Relaxed structures from a DFT study of these cases:
- the reaction BuNH2 → C4H10N* + H* (by N-H scission, opening one of the surface's Si-N bonds; BuNH2 = butylamine) on amorphous Si3N4 with 4.3 NH2 and 4.3 NH per nm²
- the reaction NH2* + BuNH2 → C4H10N* + NH3 (BuNH2 = butylamine) on amorphous Si3N4 with 4.3 NH2 and 4.3 NH per nm²
- the reaction BuNH2 → C4H11N* (in which the surface's N-Si bond parts; BuNH2 = butylamine) on amorphous Si3N4 with 4.3 NH2 and 4.3 NH per nm²
- butylamine adsorbed on amorphous Si3N4 with 4.3 NH2 and 4.3 NH per nm²

They can include metastable forms and reference structures, such as a clean host or a free molecule. Learned potentials proposed many of the starting structures, and made any amorphous part.

A slab (C4H39N47Si31), relaxed in r2SCAN+rVV10 with the first 39 atoms held:
121
Lattice="10.7284 0 0 0.5929 10.8538 0 0 0 30" pbc="T T F"
H 2.188 4.547 6
H 5.754 2.33 6.18
H 10.494 4.26 6.169
H 3.997 7.335 6.398
H 6.981 8.052 6.418
H 3.483 2.948 6.589
H 6.258 10.457 6.727
H 5.228 4.858 6.786
Si 1.007 4.578 6.898
H 1.956 8.568 7.009
H 10.335 1.802 7.178
N 3.734 6.919 7.282
Si 5.192 1.868 7.478
N 3.711 2.662 7.536
N 8.811 6.255 7.483
H 2.967 10.382 7.474
N 5.474 0.144 7.553
H 8.732 0.884 7.606
H 11.187 8.916 7.608
N 0.959 6.191 7.706
Si 7.428 7.49 7.714
N 8.138 0.096 7.828
Si 4.791 5.75 7.882
Si 2.231 7.385 7.867
N 10.335 8.554 8.019
N 1.193 3.546 8.276
Si 10.277 6.88 8.401
N 3.258 10.443 8.433
Si 10.619 2.415 8.501
N 6.178 6.616 8.522
Si 6.696 0.455 8.708
N 6.376 2.136 8.84
Si 2.89 3.427 8.774
Si 9.291 9.658 8.783
Si 8.696 4.95 8.914
N 7.897 8.588 8.904
N 9.094 3.269 8.985
N 3.942 4.813 9.137
N 2.371 7.853 9.543
Si 2.202 0.781 9.611
N 0.484 1.082 9.576
Si 3.502 9.246 9.625
Si 7.538 2.996 9.783
N 9.812 5.955 9.777
N 7.286 4.711 9.927
N 3.055 2.234 10.015
N 5.026 8.667 10.043
Si 6.717 8.967 10.109
Si 6.471 6.219 10.231
N 7.022 10.666 10.294
N 9.591 10.433 10.397
Si 3.966 5.039 10.841
N 3.283 10.518 10.816
Si 10.528 0.104 10.961
Si 1.949 7.033 11.128
N 8.093 2.139 11.195
N 7.064 7.638 11.181
Si 7.738 0.403 11.257
N 2.344 5.298 11.312
N 5.057 6.24 11.253
Si 10.022 5.671 11.432
N 4.652 3.696 11.61
Si 4.735 7.899 11.629
Si 3.643 2.375 11.659
N 10.562 4.03 11.728
N 11.101 6.944 11.839
N 0.846 9.524 11.777
N 3.055 7.95 12.148
Si 9.542 2.657 12.154
N 10.546 1.246 12.293
H 5.371 3.849 12.298
Si 4.16 10.575 12.285
N 4.534 1.11 12.426
Si 1.446 4.194 12.371
N 8.635 5.816 12.406
N 2.22 2.646 12.62
H 6.152 9.463 12.647
Si 7.902 7.34 12.695
Si 10.55 8.399 12.684
N 5.167 9.221 12.701
N 7.279 0.223 12.919
Si 2.073 9.21 12.939
H 8.402 5.042 13.011
N 8.96 8.561 13.061
Si 1.279 1.329 13.3
H 8.214 10.137 13.271
N 2.834 10.695 13.393
Si 5.909 1.076 13.45
N 8.966 3.08 13.751
H 6.026 6.464 13.903
N 1.272 4.789 14.004
H 0.921 5.74 14.047
N 6.765 7.149 13.997
N 0.945 8.586 14.044
H 7.058 3.057 14.076
N 6.17 2.567 14.198
H 9.642 3.671 14.226
H 8.829 2.252 14.322
H 5.394 3.177 14.404
H 5.548 9.956 14.439
H 2.124 4.741 14.55
H 1.099 7.896 14.761
N 0.969 1.747 14.938
H 7.196 7.059 14.907
N 5.965 10.809 14.869
H 0.738 2.719 15.106
H 3.655 1.094 15.286
H 6.801 10.483 15.352
H 0.356 1.132 15.456
C 4.405 0.537 15.851
H 3.757 9.667 15.957
H 4.959 1.235 16.48
C 4.313 10.304 16.654
H 2.108 0.751 17.176
H 5.059 9.67 17.15
H 1.907 9.278 17.629
C 2.759 0.033 17.682
H 3.326 0.598 18.431
C 2.515 9.813 18.363
H 3.147 9.08 18.869
H 1.841 10.242 19.106

A slab (C4H39N47Si31), relaxed in r2SCAN+rVV10 with the first 39 atoms held:
121
Lattice="10.7284 0 0 0.5929 10.8538 0 0 0 30" pbc="T T F"
H 2.188 4.547 6
H 5.754 2.33 6.18
H 10.494 4.26 6.169
H 3.997 7.335 6.398
H 6.981 8.052 6.418
H 3.483 2.948 6.589
H 6.258 10.457 6.727
H 5.228 4.858 6.786
Si 1.007 4.578 6.898
H 1.956 8.568 7.009
H 10.335 1.802 7.178
N 3.734 6.919 7.282
Si 5.192 1.868 7.478
N 3.711 2.662 7.536
N 8.811 6.255 7.483
H 2.967 10.382 7.474
N 5.474 0.144 7.553
H 8.732 0.884 7.606
H 11.187 8.916 7.608
N 0.959 6.191 7.706
Si 7.428 7.49 7.714
N 8.138 0.096 7.828
Si 4.791 5.75 7.882
Si 2.231 7.385 7.867
N 10.335 8.554 8.019
N 1.193 3.546 8.276
Si 10.277 6.88 8.401
N 3.258 10.443 8.433
Si 10.619 2.415 8.501
N 6.178 6.616 8.522
Si 6.696 0.455 8.708
N 6.376 2.136 8.84
Si 2.89 3.427 8.774
Si 9.291 9.658 8.783
Si 8.696 4.95 8.914
N 7.897 8.588 8.904
N 9.094 3.269 8.985
N 3.942 4.813 9.137
N 2.371 7.853 9.543
Si 2.265 0.795 9.616
N 0.543 1.142 9.561
Si 3.486 9.26 9.629
Si 7.495 3.03 9.84
N 9.802 5.961 9.789
N 7.275 4.742 9.895
N 3.08 2.262 9.999
N 4.978 8.623 9.993
Si 6.634 8.919 10.037
Si 6.42 6.201 10.217
N 7.1 10.532 10.342
N 9.644 10.536 10.308
Si 3.917 5.095 10.82
N 3.429 10.56 10.808
Si 10.525 0.274 10.892
Si 1.967 7.069 11.098
N 7.013 7.598 11.112
N 5.007 6.28 11.241
N 2.292 5.344 11.266
N 7.785 2.461 11.463
Si 10.037 5.748 11.453
Si 8.426 10.341 11.502
Si 3.655 2.446 11.624
N 4.631 3.792 11.601
Si 4.713 7.94 11.618
N 0.968 9.684 11.592
N 10.527 4.117 11.839
N 0.387 7.054 11.76
N 3.036 7.997 12.135
N 4.741 1.267 12.246
N 10.479 1.357 12.269
Si 9.432 2.774 12.279
N 8.965 8.863 12.339
Si 4.379 10.704 12.265
Si 1.468 4.259 12.389
Si 10.636 8.582 12.402
Si 6.449 1.771 12.546
H 5.097 4.031 12.47
N 8.731 6.038 12.519
N 2.224 2.694 12.583
Si 7.914 7.52 12.552
N 5.246 9.275 12.599
Si 2.144 9.372 12.822
N 7.382 0.382 12.896
Si 1.267 1.397 13.225
H 8.559 5.329 13.223
N 2.94 10.833 13.314
H 5.888 9.151 13.377
H 7.853 10.661 13.718
N 6.193 2.844 13.853
N 9 3.198 13.911
N 0.848 8.832 13.86
N 1.628 4.972 13.959
N 7.054 7.705 14.032
H 1.226 5.894 14.073
H 6.885 3.495 14.185
H 6.26 7.1 14.272
H 8.546 2.447 14.419
H 5.348 2.791 14.396
H 9.843 3.43 14.429
H 4.018 5.527 14.507
H 0.932 8.177 14.623
H 1.358 4.372 14.729
H 3.025 7.514 14.743
N 0.789 1.819 14.839
H 7.647 7.817 14.845
N 4.562 6.187 15.059
H 10.725 1.281 15.169
H 4.959 8.847 15.398
H 1.545 1.681 15.5
C 3.629 7.189 15.591
H 4.972 5.658 15.823
H 2.603 9.644 15.947
H 3.91 0.343 16.187
C 4.338 8.397 16.178
H 2.934 6.768 16.336
C 3.361 9.44 16.711
H 5.02 8.082 16.979
C 4.051 10.748 17.076
H 2.757 0.616 17.501
H 2.83 9.039 17.582
H 4.845 10.589 17.811

A slab (C4H39N47Si31), relaxed in r2SCAN+rVV10 with the first 39 atoms held:
121
Lattice="10.7284 0 0 0.5929 10.8538 0 0 0 30" pbc="T T F"
H 2.188 4.547 6
H 5.754 2.33 6.18
H 10.494 4.26 6.169
H 3.997 7.335 6.398
H 6.981 8.052 6.418
H 3.483 2.948 6.589
H 6.258 10.457 6.727
H 5.228 4.858 6.786
Si 1.007 4.578 6.898
H 1.956 8.568 7.009
H 10.335 1.802 7.178
N 3.734 6.919 7.282
Si 5.192 1.868 7.478
N 3.711 2.662 7.536
N 8.811 6.255 7.483
H 2.967 10.382 7.474
N 5.474 0.144 7.553
H 8.732 0.884 7.606
H 11.187 8.916 7.608
N 0.959 6.191 7.706
Si 7.428 7.49 7.714
N 8.138 0.096 7.828
Si 4.791 5.75 7.882
Si 2.231 7.385 7.867
N 10.335 8.554 8.019
N 1.193 3.546 8.276
Si 10.277 6.88 8.401
N 3.258 10.443 8.433
Si 10.619 2.415 8.501
N 6.178 6.616 8.522
Si 6.696 0.455 8.708
N 6.376 2.136 8.84
Si 2.89 3.427 8.774
Si 9.291 9.658 8.783
Si 8.696 4.95 8.914
N 7.897 8.588 8.904
N 9.094 3.269 8.985
N 3.942 4.813 9.137
N 2.371 7.853 9.543
Si 2.202 0.781 9.611
N 0.484 1.083 9.577
Si 3.502 9.245 9.624
Si 7.539 2.996 9.784
N 9.811 5.956 9.777
N 7.286 4.711 9.928
N 3.056 2.233 10.014
N 5.026 8.667 10.041
Si 6.716 8.968 10.108
Si 6.471 6.218 10.231
N 7.022 10.667 10.294
N 9.591 10.434 10.397
Si 3.965 5.038 10.841
N 3.285 10.518 10.815
Si 10.528 0.106 10.963
Si 1.949 7.032 11.127
N 8.094 2.14 11.197
N 7.06 7.64 11.184
Si 7.737 0.403 11.258
N 2.343 5.297 11.311
N 5.056 6.239 11.252
Si 10.021 5.671 11.433
N 4.651 3.695 11.61
Si 4.738 7.899 11.626
Si 3.641 2.375 11.657
N 10.56 4.031 11.728
N 11.101 6.943 11.838
N 0.848 9.523 11.773
N 3.057 7.949 12.147
Si 9.543 2.656 12.157
N 10.547 1.246 12.298
H 5.369 3.849 12.3
Si 4.161 10.574 12.283
N 4.533 1.11 12.424
Si 1.445 4.193 12.37
N 8.635 5.819 12.408
N 2.218 2.645 12.617
H 6.154 9.464 12.645
Si 7.902 7.344 12.696
Si 10.551 8.4 12.681
N 5.169 9.22 12.699
N 7.276 0.226 12.92
Si 2.074 9.209 12.936
H 8.399 5.042 13.009
N 8.961 8.564 13.057
Si 1.283 1.327 13.304
H 8.211 10.142 13.275
Si 5.905 1.08 13.45
N 2.836 10.692 13.391
N 8.97 3.079 13.756
H 6.025 6.48 13.906
N 1.274 4.789 14.003
H 0.94 5.745 14.047
N 6.77 7.156 14.008
N 0.945 8.586 14.04
H 7.06 3.056 14.077
N 6.17 2.57 14.197
H 9.647 3.674 14.226
H 8.839 2.252 14.329
H 5.396 3.183 14.405
H 5.544 9.959 14.433
H 2.122 4.721 14.552
H 1.092 7.906 14.767
N 1 1.735 14.948
H 7.225 7.018 14.901
N 5.954 10.814 14.865
H 0.735 2.693 15.136
H 3.651 1.115 15.277
H 6.79 10.493 15.351
H 0.461 1.084 15.501
C 4.387 0.542 15.843
H 3.657 9.727 15.942
H 4.948 1.224 16.484
C 4.275 10.31 16.634
H 5.872 8.861 16.719
H 3.58 10.804 17.32
C 5.208 9.389 17.412
H 3.818 7.739 17.587
H 5.85 9.987 18.07
C 4.443 8.36 18.233
H 5.117 7.701 18.782
H 3.786 8.846 18.958

A slab (C4H39N47Si31), relaxed in r2SCAN+rVV10 with the first 39 atoms held:
121
Lattice="10.7284 0 0 0.5929 10.8538 0 0 0 30" pbc="T T F"
H 2.188 4.547 6
H 5.754 2.33 6.18
H 10.494 4.26 6.169
H 3.997 7.335 6.398
H 6.981 8.052 6.418
H 3.483 2.948 6.589
H 6.258 10.457 6.727
H 5.228 4.858 6.786
Si 1.007 4.578 6.898
H 1.956 8.568 7.009
H 10.335 1.802 7.178
N 3.734 6.919 7.282
Si 5.192 1.868 7.478
N 3.711 2.662 7.536
N 8.811 6.255 7.483
H 2.967 10.382 7.474
N 5.474 0.144 7.553
H 8.732 0.884 7.606
H 11.187 8.916 7.608
N 0.959 6.191 7.706
Si 7.428 7.49 7.714
N 8.138 0.096 7.828
Si 4.791 5.75 7.882
Si 2.231 7.385 7.867
N 10.335 8.554 8.019
N 1.193 3.546 8.276
Si 10.277 6.88 8.401
N 3.258 10.443 8.433
Si 10.619 2.415 8.501
N 6.178 6.616 8.522
Si 6.696 0.455 8.708
N 6.376 2.136 8.84
Si 2.89 3.427 8.774
Si 9.291 9.658 8.783
Si 8.696 4.95 8.914
N 7.897 8.588 8.904
N 9.094 3.269 8.985
N 3.942 4.813 9.137
N 2.371 7.853 9.543
Si 2.266 0.796 9.616
N 0.544 1.141 9.56
Si 3.486 9.26 9.629
Si 7.495 3.031 9.837
N 9.8 5.963 9.789
N 7.276 4.743 9.896
N 3.076 2.264 10.002
N 4.98 8.627 9.997
Si 6.637 8.919 10.04
Si 6.421 6.202 10.217
N 7.103 10.533 10.342
N 9.646 10.536 10.308
Si 3.919 5.093 10.82
N 3.429 10.56 10.807
Si 10.529 0.27 10.891
Si 1.969 7.068 11.1
N 7.017 7.597 11.112
N 5.005 6.282 11.234
N 2.295 5.343 11.271
N 7.785 2.46 11.46
Si 10.032 5.751 11.452
Si 8.428 10.343 11.503
Si 3.653 2.45 11.628
N 4.635 3.792 11.601
Si 4.715 7.941 11.619
N 0.97 9.682 11.597
N 10.52 4.117 11.829
N 0.387 7.053 11.76
N 3.038 7.992 12.14
N 4.74 1.269 12.245
N 10.484 1.356 12.266
Si 9.436 2.771 12.272
N 8.966 8.865 12.34
Si 4.379 10.704 12.263
Si 1.458 4.263 12.39
Si 10.637 8.58 12.405
Si 6.449 1.77 12.538
H 5.098 4.018 12.477
N 8.735 6.045 12.528
N 2.224 2.703 12.592
Si 7.911 7.527 12.558
N 5.257 9.279 12.593
Si 2.146 9.367 12.829
N 7.385 0.386 12.9
Si 1.27 1.397 13.227
H 8.537 5.329 13.216
N 2.941 10.833 13.312
H 5.819 9.131 13.427
H 7.822 10.643 13.701
N 6.192 2.876 13.832
N 9.014 3.174 13.916
N 0.849 8.825 13.865
N 1.571 4.99 13.959
H 3.909 5.882 14.004
N 7.044 7.697 14.037
H 1.09 5.873 14.074
H 6.98 3.382 14.213
H 6.265 7.044 14.22
H 8.642 2.376 14.42
H 9.854 3.455 14.413
H 5.495 2.624 14.517
N 4.714 5.911 14.629
H 0.943 8.154 14.613
H 1.365 4.37 14.732
H 5.057 4.957 14.666
N 0.79 1.812 14.842
H 7.642 7.745 14.852
H 3.113 7.907 15.041
H 10.728 1.269 15.17
H 1.545 1.666 15.504
H 4.685 8.42 15.597
C 4.243 6.349 15.946
C 3.82 7.807 15.872
H 2.074 9.939 16.196
H 3.4 5.744 16.315
H 5.061 6.233 16.666
H 3.651 10.426 16.797
C 2.78 9.803 17.018
C 3.185 8.339 17.147
H 2.306 7.734 17.396
H 2.32 10.177 17.935
H 3.883 8.216 17.984

A slab (C4H39N47Si31), relaxed in r2SCAN+rVV10 with the first 39 atoms held:
121
Lattice="10.7284 0 0 0.5929 10.8538 0 0 0 30" pbc="T T F"
H 2.188 4.547 6
H 5.754 2.33 6.18
H 10.494 4.26 6.169
H 3.997 7.335 6.398
H 6.981 8.052 6.418
H 3.483 2.948 6.589
H 6.258 10.457 6.727
H 5.228 4.858 6.786
Si 1.007 4.578 6.898
H 1.956 8.568 7.009
H 10.335 1.802 7.178
N 3.734 6.919 7.282
Si 5.192 1.868 7.478
N 3.711 2.662 7.536
N 8.811 6.255 7.483
H 2.967 10.382 7.474
N 5.474 0.144 7.553
H 8.732 0.884 7.606
H 11.187 8.916 7.608
N 0.959 6.191 7.706
Si 7.428 7.49 7.714
N 8.138 0.096 7.828
Si 4.791 5.75 7.882
Si 2.231 7.385 7.867
N 10.335 8.554 8.019
N 1.193 3.546 8.276
Si 10.277 6.88 8.401
N 3.258 10.443 8.433
Si 10.619 2.415 8.501
N 6.178 6.616 8.522
Si 6.696 0.455 8.708
N 6.376 2.136 8.84
Si 2.89 3.427 8.774
Si 9.291 9.658 8.783
Si 8.696 4.95 8.914
N 7.897 8.588 8.904
N 9.094 3.269 8.985
N 3.942 4.813 9.137
N 2.371 7.853 9.543
Si 2.264 0.795 9.617
N 0.542 1.141 9.561
Si 3.486 9.26 9.629
Si 7.495 3.03 9.839
N 9.802 5.962 9.787
N 7.275 4.742 9.893
N 3.078 2.264 10.002
N 4.979 8.625 9.994
Si 6.636 8.919 10.038
Si 6.422 6.201 10.217
N 7.1 10.532 10.342
N 9.643 10.531 10.31
Si 3.917 5.096 10.819
N 3.427 10.559 10.809
Si 10.523 0.273 10.894
Si 1.967 7.069 11.099
N 7.017 7.597 11.11
N 5.007 6.281 11.239
N 2.293 5.344 11.266
Si 10.037 5.747 11.45
N 7.783 2.463 11.461
Si 8.424 10.339 11.505
Si 3.654 2.448 11.627
N 4.632 3.795 11.606
Si 4.714 7.941 11.616
N 0.966 9.685 11.598
N 10.528 4.115 11.831
N 0.386 7.054 11.759
N 3.038 7.994 12.139
N 4.739 1.268 12.242
N 10.479 1.359 12.269
Si 9.428 2.776 12.278
Si 4.378 10.704 12.265
Si 1.463 4.26 12.386
Si 10.636 8.579 12.407
N 8.963 8.862 12.35
Si 6.447 1.771 12.548
H 5.066 4.062 12.481
N 8.732 6.034 12.517
N 2.225 2.699 12.592
Si 7.914 7.515 12.553
N 5.252 9.277 12.595
Si 2.143 9.369 12.826
N 7.381 0.384 12.894
Si 1.264 1.397 13.227
H 8.57 5.323 13.222
N 2.939 10.833 13.315
H 5.847 9.138 13.407
H 7.863 10.673 13.724
N 6.201 2.802 13.893
N 8.994 3.221 13.9
N 0.853 8.822 13.864
N 1.599 4.991 13.954
N 7.043 7.674 14.032
H 6.815 3.564 14.133
H 1.137 5.886 14.053
H 5.286 2.861 14.308
H 6.293 7.011 14.257
H 8.479 2.516 14.416
H 9.833 3.426 14.434
H 3.721 5.897 14.495
H 0.957 8.149 14.608
H 1.347 4.382 14.725
N 0.773 1.814 14.838
H 7.635 7.798 14.844
H 4.004 8.242 14.793
N 4.508 6.248 15.043
H 10.692 1.291 15.152
H 1.513 1.665 15.514
C 4.153 7.545 15.624
H 4.65 5.571 15.786
H 2.084 7.108 15.992
H 2.467 9.616 16.052
H 5.018 7.926 16.179
C 2.924 7.572 16.525
C 2.554 8.99 16.948
H 11.146 8.692 17.145
H 3.095 6.947 17.411
H 3.375 9.411 17.538
C 1.257 9.056 17.742
H 1.024 10.078 18.047
H 1.313 8.444 18.646

A slab (C4H39N47Si31), relaxed in r2SCAN+rVV10 with the first 39 atoms held:
121
Lattice="10.7284 0 0 0.5929 10.8538 0 0 0 30" pbc="T T F"
H 2.188 4.547 6
H 5.754 2.33 6.18
H 10.494 4.26 6.169
H 3.997 7.335 6.398
H 6.981 8.052 6.418
H 3.483 2.948 6.589
H 6.258 10.457 6.727
H 5.228 4.858 6.786
Si 1.007 4.578 6.898
H 1.956 8.568 7.009
H 10.335 1.802 7.178
N 3.734 6.919 7.282
Si 5.192 1.868 7.478
N 3.711 2.662 7.536
N 8.811 6.255 7.483
H 2.967 10.382 7.474
N 5.474 0.144 7.553
H 8.732 0.884 7.606
H 11.187 8.916 7.608
N 0.959 6.191 7.706
Si 7.428 7.49 7.714
N 8.138 0.096 7.828
Si 4.791 5.75 7.882
Si 2.231 7.385 7.867
N 10.335 8.554 8.019
N 1.193 3.546 8.276
Si 10.277 6.88 8.401
N 3.258 10.443 8.433
Si 10.619 2.415 8.501
N 6.178 6.616 8.522
Si 6.696 0.455 8.708
N 6.376 2.136 8.84
Si 2.89 3.427 8.774
Si 9.291 9.658 8.783
Si 8.696 4.95 8.914
N 7.897 8.588 8.904
N 9.094 3.269 8.985
N 3.942 4.813 9.137
N 2.371 7.853 9.543
Si 2.263 0.795 9.617
N 0.542 1.14 9.561
Si 3.486 9.26 9.629
Si 7.495 3.03 9.839
N 9.802 5.962 9.787
N 7.275 4.742 9.893
N 3.078 2.264 10.001
N 4.979 8.625 9.996
Si 6.636 8.918 10.038
Si 6.422 6.201 10.217
N 7.1 10.532 10.342
N 9.643 10.528 10.311
Si 3.917 5.097 10.819
N 3.427 10.559 10.809
Si 10.523 0.272 10.894
Si 1.967 7.069 11.1
N 7.02 7.595 11.108
N 5.008 6.281 11.239
N 2.292 5.344 11.265
Si 10.036 5.747 11.45
N 7.783 2.463 11.461
Si 8.424 10.337 11.506
Si 3.654 2.447 11.626
N 4.632 3.795 11.606
Si 4.712 7.941 11.617
N 0.965 9.684 11.601
N 10.527 4.114 11.829
N 0.386 7.053 11.76
N 3.037 7.993 12.14
N 4.739 1.267 12.242
N 10.478 1.359 12.268
Si 9.428 2.776 12.277
Si 4.378 10.704 12.265
Si 1.462 4.259 12.383
Si 10.635 8.579 12.411
N 8.962 8.861 12.354
Si 6.448 1.771 12.547
H 5.07 4.059 12.48
N 8.732 6.032 12.517
N 2.225 2.698 12.589
Si 7.912 7.514 12.554
N 5.253 9.277 12.595
Si 2.143 9.369 12.829
N 7.382 0.385 12.894
Si 1.264 1.397 13.226
H 8.57 5.321 13.222
N 2.94 10.833 13.316
H 5.838 9.135 13.414
H 7.865 10.674 13.724
N 6.2 2.806 13.888
N 8.994 3.22 13.9
N 0.853 8.821 13.867
N 1.598 4.989 13.951
H 1.141 5.888 14.047
N 7.037 7.666 14.032
H 6.819 3.56 14.137
H 6.288 7 14.248
H 5.291 2.851 14.318
H 8.482 2.512 14.414
H 9.833 3.426 14.432
H 3.731 5.864 14.458
H 0.955 8.152 14.616
H 1.344 4.384 14.723
N 0.773 1.818 14.836
H 7.624 7.785 14.847
H 3.99 8.205 14.82
N 4.517 6.209 15.012
H 10.694 1.294 15.152
H 1.515 1.671 15.511
C 4.142 7.484 15.63
H 4.665 5.514 15.737
H 2.076 7.013 15.958
H 2.424 9.521 16.149
H 4.998 7.856 16.205
C 2.905 7.46 16.52
C 2.513 8.849 17.011
H 11.107 8.516 17.171
H 3.075 6.794 17.376
H 3.323 9.25 17.631
C 1.209 8.852 17.797
H 0.962 9.85 18.164
H 1.266 8.183 18.66

A slab (H28N46Si31), relaxed in r2SCAN+rVV10 with the first 39 atoms held:
105
Lattice="10.7284 0 0 0.5929 10.8538 0 0 0 30" pbc="T T F"
H 2.188 4.547 6
H 5.754 2.33 6.18
H 10.494 4.26 6.169
H 3.997 7.335 6.398
H 6.981 8.052 6.418
H 3.483 2.948 6.589
H 6.258 10.457 6.727
H 5.228 4.858 6.786
Si 1.007 4.578 6.898
H 1.956 8.568 7.009
H 10.335 1.802 7.178
N 3.734 6.919 7.282
Si 5.192 1.868 7.478
N 3.711 2.662 7.536
N 8.811 6.255 7.483
H 2.967 10.382 7.474
N 5.474 0.144 7.553
H 8.732 0.884 7.606
H 11.187 8.916 7.608
N 0.959 6.191 7.706
Si 7.428 7.49 7.714
N 8.138 0.096 7.828
Si 4.791 5.75 7.882
Si 2.231 7.385 7.867
N 10.335 8.554 8.019
N 1.193 3.546 8.276
Si 10.277 6.88 8.401
N 3.258 10.443 8.433
Si 10.619 2.415 8.501
N 6.178 6.616 8.522
Si 6.696 0.455 8.708
N 6.376 2.136 8.84
Si 2.89 3.427 8.774
Si 9.291 9.658 8.783
Si 8.696 4.95 8.914
N 7.897 8.588 8.904
N 9.094 3.269 8.985
N 3.942 4.813 9.137
N 2.371 7.853 9.543
Si 2.26 0.795 9.616
N 0.538 1.137 9.562
Si 3.485 9.261 9.628
Si 7.496 3.029 9.838
N 9.803 5.96 9.787
N 7.274 4.74 9.892
N 3.076 2.261 9.997
N 4.979 8.625 9.999
Si 6.638 8.916 10.039
Si 6.423 6.199 10.215
N 7.1 10.53 10.344
N 9.643 10.519 10.316
Si 3.916 5.099 10.822
N 3.425 10.559 10.807
Si 10.523 0.267 10.898
Si 1.962 7.07 11.101
N 7.038 7.587 11.096
N 5.012 6.284 11.249
N 2.29 5.347 11.265
Si 10.041 5.742 11.45
N 7.787 2.46 11.458
Si 8.422 10.338 11.511
Si 3.651 2.448 11.621
N 4.629 3.793 11.597
Si 4.697 7.945 11.614
N 0.962 9.683 11.613
N 10.531 4.112 11.831
N 11.108 7.057 11.759
N 3.032 7.994 12.142
N 4.74 1.269 12.239
N 10.478 1.355 12.27
Si 9.434 2.775 12.275
Si 4.377 10.706 12.261
Si 1.469 4.262 12.396
Si 10.634 8.577 12.424
N 8.956 8.863 12.377
Si 6.447 1.776 12.54
H 5.076 4.026 12.477
N 8.731 6.024 12.515
Si 7.917 7.506 12.541
N 2.222 2.693 12.581
N 5.263 9.277 12.585
Si 2.143 9.367 12.839
N 7.383 0.391 12.898
Si 1.268 1.397 13.225
H 8.583 5.32 13.23
N 2.944 10.831 13.316
H 5.759 9.119 13.455
H 7.842 10.671 13.719
N 6.192 2.856 13.84
N 9.004 3.203 13.907
N 0.858 8.814 13.877
N 1.616 4.979 13.954
N 7.023 7.625 14.03
H 1.294 5.93 14.065
H 6.903 3.48 14.187
H 6.359 6.883 14.218
H 8.56 2.446 14.418
H 5.359 2.797 14.4
H 9.849 3.437 14.419
H 0.964 8.145 14.626
H 1.368 4.406 14.748
N 0.781 1.821 14.834
H 7.609 7.742 14.847
H 10.724 1.273 15.165
H 1.535 1.704 15.501

A slab (H28N46Si31), relaxed in r2SCAN+rVV10 with the first 39 atoms held:
105
Lattice="10.7284 0 0 0.5929 10.8538 0 0 0 30" pbc="T T F"
H 2.188 4.547 6
H 5.754 2.33 6.18
H 10.494 4.26 6.169
H 3.997 7.335 6.398
H 6.981 8.052 6.418
H 3.483 2.948 6.589
H 6.258 10.457 6.727
H 5.228 4.858 6.786
Si 1.007 4.578 6.898
H 1.956 8.568 7.009
H 10.335 1.802 7.178
N 3.734 6.919 7.282
Si 5.192 1.868 7.478
N 3.711 2.662 7.536
N 8.811 6.255 7.483
H 2.967 10.382 7.474
N 5.474 0.144 7.553
H 8.732 0.884 7.606
H 11.187 8.916 7.608
N 0.959 6.191 7.706
Si 7.428 7.49 7.714
N 8.138 0.096 7.828
Si 4.791 5.75 7.882
Si 2.231 7.385 7.867
N 10.335 8.554 8.019
N 1.193 3.546 8.276
Si 10.277 6.88 8.401
N 3.258 10.443 8.433
Si 10.619 2.415 8.501
N 6.178 6.616 8.522
Si 6.696 0.455 8.708
N 6.376 2.136 8.84
Si 2.89 3.427 8.774
Si 9.291 9.658 8.783
Si 8.696 4.95 8.914
N 7.897 8.588 8.904
N 9.094 3.269 8.985
N 3.942 4.813 9.137
N 2.371 7.853 9.543
Si 2.255 0.796 9.612
N 0.534 1.143 9.567
Si 3.473 9.262 9.639
Si 7.491 3.033 9.843
N 9.796 5.969 9.789
N 7.276 4.75 9.899
N 3.076 2.262 9.994
N 4.974 8.64 9.992
Si 6.623 8.929 10.009
Si 6.405 6.203 10.218
N 7.101 10.532 10.34
N 9.648 10.519 10.303
Si 3.915 5.084 10.822
N 3.396 10.565 10.811
Si 10.522 0.264 10.9
Si 1.999 7.075 11.111
N 6.943 7.638 11.145
N 4.995 6.275 11.227
N 2.299 5.343 11.275
Si 10.055 5.75 11.45
N 7.77 2.462 11.465
Si 8.432 10.296 11.488
Si 3.641 2.438 11.621
N 4.632 3.779 11.611
Si 4.777 7.948 11.632
N 0.957 9.678 11.617
N 10.529 4.109 11.812
N 0.412 7.046 11.758
N 3.075 8.022 12.14
N 4.719 1.245 12.226
N 10.45 1.351 12.277
Si 9.422 2.785 12.269
N 8.964 8.821 12.315
Si 4.325 10.7 12.278
Si 1.463 4.259 12.394
Si 10.638 8.555 12.412
Si 6.425 1.741 12.528
H 5.023 4.056 12.503
N 8.759 6.041 12.527
N 2.209 2.684 12.576
Si 7.896 7.489 12.563
N 5.222 9.285 12.694
H 6.186 9.574 12.834
N 7.27 0.283 12.858
Si 2.133 9.356 12.851
H 8.511 5.269 13.139
Si 1.243 1.399 13.231
N 2.907 10.833 13.327
H 8.16 10.842 13.774
N 6.222 2.736 13.905
N 8.987 3.259 13.881
N 0.845 8.794 13.876
N 1.594 4.964 13.956
N 6.976 7.413 14.001
H 6.787 3.55 14.087
H 1.272 5.913 14.078
H 6.223 8.039 14.237
H 8.448 2.595 14.424
H 5.322 2.76 14.356
H 9.823 3.484 14.412
H 0.944 8.127 14.626
H 1.349 4.382 14.745
N 0.757 1.842 14.832
H 7.406 7.006 14.817
H 10.682 1.326 15.168
H 1.503 1.72 15.507
